Relaxed structures: Pt3Pd2In

Hydrostatic pressure was applied to Pt3Pd2In. The atoms and the lattice relaxed at each pressure.

Pt3Pd2In (Fddd), at 2.5 GPa, relaxed in r2SCAN (VASP):
{"group": "Fddd", "origin": 2, "cell": {"a": 5.663, "b": 7.866, "c": 16.834}, "sites": [["In", "8a", 0.125, 0.125, 0.125], ["Pd", "16g", 0.125, 0.125, 0.294], ["Pt", "8b", 0.125, 0.125, 0.625], ["Pt", "16g", 0.125, 0.125, 0.4613]]}

Pt3Pd2In (Fddd), at 2.5 GPa, relaxed in PBEsol (VASP):
{"group": "Fddd", "origin": 2, "cell": {"a": 5.615, "b": 7.816, "c": 16.71}, "sites": [["In", "8a", 0.125, 0.125, 0.125], ["Pd", "16g", 0.125, 0.125, 0.294], ["Pt", "8b", 0.125, 0.125, 0.625], ["Pt", "16g", 0.125, 0.125, 0.4614]]}

Pt3Pd2In (Fddd), at 5 GPa, relaxed in r2SCAN (VASP):
{"group": "Fddd", "origin": 2, "cell": {"a": 5.64, "b": 7.84, "c": 16.774}, "sites": [["In", "8a", 0.125, 0.125, 0.125], ["Pd", "16g", 0.125, 0.125, 0.2939], ["Pt", "8b", 0.125, 0.125, 0.625], ["Pt", "16g", 0.125, 0.125, 0.4612]]}

Pt3Pd2In (Fddd), at 5 GPa, relaxed in PBEsol (VASP):
{"group": "Fddd", "origin": 2, "cell": {"a": 5.594, "b": 7.79, "c": 16.654}, "sites": [["In", "8a", 0.125, 0.125, 0.125], ["Pd", "16g", 0.125, 0.125, 0.2938], ["Pt", "8b", 0.125, 0.125, 0.625], ["Pt", "16g", 0.125, 0.125, 0.4613]]}

Pt3Pd2In (Fddd), at 7.5 GPa, relaxed in r2SCAN (VASP):
{"group": "Fddd", "origin": 2, "cell": {"a": 5.619, "b": 7.814, "c": 16.718}, "sites": [["In", "8a", 0.125, 0.125, 0.125], ["Pd", "16g", 0.125, 0.125, 0.2938], ["Pt", "8b", 0.125, 0.125, 0.625], ["Pt", "16g", 0.125, 0.125, 0.4611]]}

Pt3Pd2In (Fddd), at 7.5 GPa, relaxed in PBEsol (VASP):
{"group": "Fddd", "origin": 2, "cell": {"a": 5.575, "b": 7.766, "c": 16.6}, "sites": [["In", "8a", 0.125, 0.125, 0.125], ["Pd", "16g", 0.125, 0.125, 0.2937], ["Pt", "8b", 0.125, 0.125, 0.625], ["Pt", "16g", 0.125, 0.125, 0.4611]]}

Pt3Pd2In (Fddd), at 10 GPa, relaxed in r2SCAN (VASP):
{"group": "Fddd", "origin": 2, "cell": {"a": 5.599, "b": 7.791, "c": 16.665}, "sites": [["In", "8a", 0.125, 0.125, 0.125], ["Pd", "16g", 0.125, 0.125, 0.2937], ["Pt", "8b", 0.125, 0.125, 0.625], ["Pt", "16g", 0.125, 0.125, 0.461]]}

Pt3Pd2In (Fddd), at 10 GPa, relaxed in PBEsol (VASP):
{"group": "Fddd", "origin": 2, "cell": {"a": 5.556, "b": 7.744, "c": 16.549}, "sites": [["In", "8a", 0.125, 0.125, 0.125], ["Pd", "16g", 0.125, 0.125, 0.2937], ["Pt", "8b", 0.125, 0.125, 0.625], ["Pt", "16g", 0.125, 0.125, 0.461]]}
